Relaxed structures: R-3m Ti5Al2C3(0001) on P6/mmm MgB2(0001)

1 cell of Ti5Al2C3(0001) on 1 of MgB2(0001), with [11-20] along [11-20]; the film is strained by +0.2% and +0.2% in the plane and +0.0% along its normal. The learned potential PET-MAD placed the film on the substrate, for up to three pairs of terminations. DFT then relaxed up to 6 Å on each side of the interface, with the rest of the substrate held and the rest of the film rigid, and the same atoms of each slab alone.

The interface (2 Al, 8 B, 3 C, 4 Mg and 5 Ti atoms), relaxed in r2SCAN+rVV10:
22
Lattice="3.0675 0 0 -1.5338 2.6565 0 0 0 40.96" pbc="T T F"
Mg 0 0.002 6.728
B 1.535 0.886 8.38
B 0 1.772 8.379
Mg 0 0.003 10.117
B 1.534 0.885 11.805
B 0 1.771 11.805
Mg 0 0 13.55
B 1.516 0.894 15.301
B 0.016 1.76 15.307
Mg 1.535 2.652 17.052
B 1.536 0.879 18.848
B 0.001 1.765 18.826
Ti 1.536 2.648 20.492
C 0.003 1.763 21.662
Ti 1.536 0.877 22.864
C 1.537 2.648 24.2
Ti 0.003 1.762 25.256
Al 1.537 0.877 27.539
Ti 0.004 1.761 29.787
C 1.538 2.647 30.928
Ti 1.538 0.876 32.087
Al 0.009 1.76 34.314

The slab of P6/mmm MgB2(0001) alone (8 B and 4 Mg atoms), relaxed in r2SCAN+rVV10:
12
Lattice="3.0675 0 0 -1.5338 2.6565 0 0 0 25.6" pbc="T T F"
Mg 0 0.002 6.83
B 1.535 0.886 8.483
B 0 1.772 8.482
Mg 0 0.003 10.22
B 1.534 0.885 11.907
B 0 1.771 11.907
Mg 0 0 13.653
B 1.512 0.897 15.416
B 0.022 1.758 15.416
Mg -1.534 2.656 17.205
B 1.552 0.875 18.892
B -0.018 1.781 18.892

The strained slab of R-3m Ti5Al2C3(0001) alone (2 Al, 3 C and 5 Ti atoms), relaxed in r2SCAN+rVV10:
10
Lattice="3.0675 0 0 -1.5338 2.6565 0 0 0 26.88" pbc="T T F"
Ti 1.538 2.639 6.568
C 0.002 1.755 7.586
Ti 1.536 0.87 8.913
C 1.537 2.64 10.192
Ti 0.002 1.754 11.265
Al 1.536 0.869 13.549
Ti 0.003 1.754 15.796
C 1.537 2.639 16.937
Ti 1.537 0.868 18.097
Al 0.008 1.752 20.324
